Relaxed structures: TaPdNiTe3

One point defect at a time was put into a sheet of TaPdNiTe3: Pd-on-Ni antisite; Te vacancy (next to 3 Pd and 1 Ta); Ta vacancy. The perfect cell has 36 atoms. Its lattice was held, and the atoms relaxed.

A sheet of TaPdNiTe3, relaxed in PBEsol:
36
Lattice="10.9351 0 0 0 11.0088 0 0 0 17.1987" pbc="T T F"
Te 1.27 2.752 6.589
Te 1.27 6.422 6.589
Te 1.27 10.091 6.589
Te 4.723 0.917 6.695
Te 4.723 4.587 6.695
Te 4.723 8.257 6.695
Te 8.124 2.752 6.815
Te 8.124 6.422 6.815
Te 8.124 10.091 6.815
Ni 3.454 2.752 7.869
Ni 3.454 6.422 7.869
Ni 3.454 10.091 7.869
Ta 5.983 2.752 8.527
Pd 10.355 2.752 8.482
Ta 5.983 6.422 8.527
Pd 10.355 6.422 8.482
Ta 5.983 10.091 8.527
Pd 10.355 10.091 8.482
Ta 1.648 0.917 8.672
Pd 8.211 0.917 8.717
Ta 1.648 4.587 8.672
Pd 8.211 4.587 8.717
Ta 1.648 8.257 8.672
Pd 8.211 8.257 8.717
Ni 4.177 0.917 9.33
Ni 4.177 4.587 9.33
Ni 4.177 8.257 9.33
Te 10.442 0.917 10.384
Te 10.442 4.587 10.384
Te 10.442 8.257 10.384
Te 2.908 2.752 10.504
Te 2.908 6.422 10.504
Te 2.908 10.091 10.504
Te 6.361 0.917 10.61
Te 6.361 4.587 10.61
Te 6.361 8.257 10.61

A neutral Pd-on-Ni antisite in a sheet of TaPdNiTe3, 36-atom cell, relaxed in PBEsol:
36
Lattice="10.9351 0 0 0 11.0088 0 0 0 17.1987" pbc="T T F"
Te 4.858 0.819 6.615
Te 1.037 2.752 6.59
Te 4.858 4.686 6.615
Te 1.277 6.405 6.585
Te 1.277 10.108 6.585
Te 4.711 8.257 6.709
Te 8.184 2.752 6.831
Te 8.137 6.504 6.831
Te 8.137 10.009 6.831
Pd 3.438 2.752 7.689
Ni 3.459 6.404 7.865
Ni 3.459 10.109 7.865
Ta 6.025 2.752 8.474
Ta 5.987 6.433 8.545
Pd 10.363 6.482 8.479
Pd 10.363 10.031 8.479
Ta 5.987 10.08 8.545
Pd 10.303 2.752 8.617
Ta 1.6 0.918 8.683
Pd 8.222 0.868 8.709
Ta 1.6 4.587 8.683
Pd 8.222 4.637 8.709
Ta 1.672 8.257 8.66
Pd 8.197 8.257 8.812
Ni 4.174 0.931 9.32
Ni 4.174 4.574 9.32
Ni 4.176 8.257 9.33
Te 10.418 0.833 10.416
Te 10.418 4.671 10.416
Te 10.498 8.257 10.431
Te 2.88 2.752 10.521
Te 2.913 6.407 10.489
Te 2.913 10.106 10.489
Te 6.357 0.943 10.589
Te 6.357 4.562 10.589
Te 6.324 8.257 10.664

A neutral Te vacancy (next to 3 Pd and 1 Ta) in a sheet of TaPdNiTe3, 36-atom cell, relaxed in PBEsol:
35
Lattice="10.9351 0 0 0 11.0088 0 0 0 17.1987" pbc="T T F"
Te 1.336 2.752 6.553
Te 1.287 6.408 6.575
Te 1.287 10.106 6.575
Te 4.791 0.967 6.711
Te 4.791 4.537 6.711
Te 4.759 8.257 6.74
Te 8.146 6.187 6.872
Te 8.146 10.326 6.872
Ni 3.462 2.752 7.896
Ni 3.473 6.386 7.872
Ni 3.473 10.127 7.872
Pd 10.388 2.752 8.375
Pd 10.323 6.245 8.462
Ta 6.017 6.37 8.541
Ta 6.017 10.143 8.541
Pd 10.323 10.268 8.462
Ta 5.965 2.752 8.636
Ta 1.642 8.257 8.604
Pd 8.228 8.257 8.571
Ta 1.663 0.936 8.672
Ta 1.663 4.568 8.672
Pd 8.129 1.18 8.8
Pd 8.129 4.324 8.8
Ni 4.174 8.257 9.315
Ni 4.176 0.94 9.369
Ni 4.176 4.564 9.369
Te 10.388 8.257 10.196
Te 10.427 1.06 10.373
Te 10.427 4.445 10.373
Te 2.876 2.752 10.529
Te 2.875 6.428 10.483
Te 2.875 10.085 10.483
Te 6.41 8.257 10.55
Te 6.311 0.876 10.699
Te 6.311 4.628 10.699

A neutral Ta vacancy in a sheet of TaPdNiTe3, 36-atom cell, relaxed in PBEsol:
35
Lattice="10.9351 0 0 0 11.0088 0 0 0 17.1987" pbc="T T F"
Te 1.216 2.752 6.548
Te 1.276 6.414 6.537
Te 1.276 10.1 6.537
Te 4.732 8.257 6.652
Te 4.76 0.96 6.778
Te 4.76 4.545 6.778
Te 8.11 6.531 6.794
Te 8.11 9.982 6.794
Te 7.916 2.752 7.392
Ni 3.363 2.752 7.824
Ni 3.455 6.436 7.8
Ni 3.455 10.078 7.8
Pd 10.383 6.501 8.439
Pd 10.383 10.013 8.439
Pd 10.325 2.752 8.486
Ta 5.975 6.429 8.521
Ta 5.975 10.085 8.521
Ta 1.653 0.916 8.615
Ta 1.653 4.589 8.615
Ta 1.674 8.257 8.626
Pd 8.284 0.699 8.835
Pd 8.284 4.806 8.835
Pd 8.195 8.257 8.83
Ni 4.175 0.873 9.269
Ni 4.175 4.632 9.269
Ni 4.188 8.257 9.289
Te 10.506 0.885 10.379
Te 2.956 2.752 10.447
Te 10.506 4.62 10.379
Te 10.517 8.257 10.404
Te 6.311 1.02 10.513
Te 6.311 4.484 10.513
Te 2.908 6.422 10.467
Te 2.908 10.091 10.467
Te 6.313 8.257 10.661
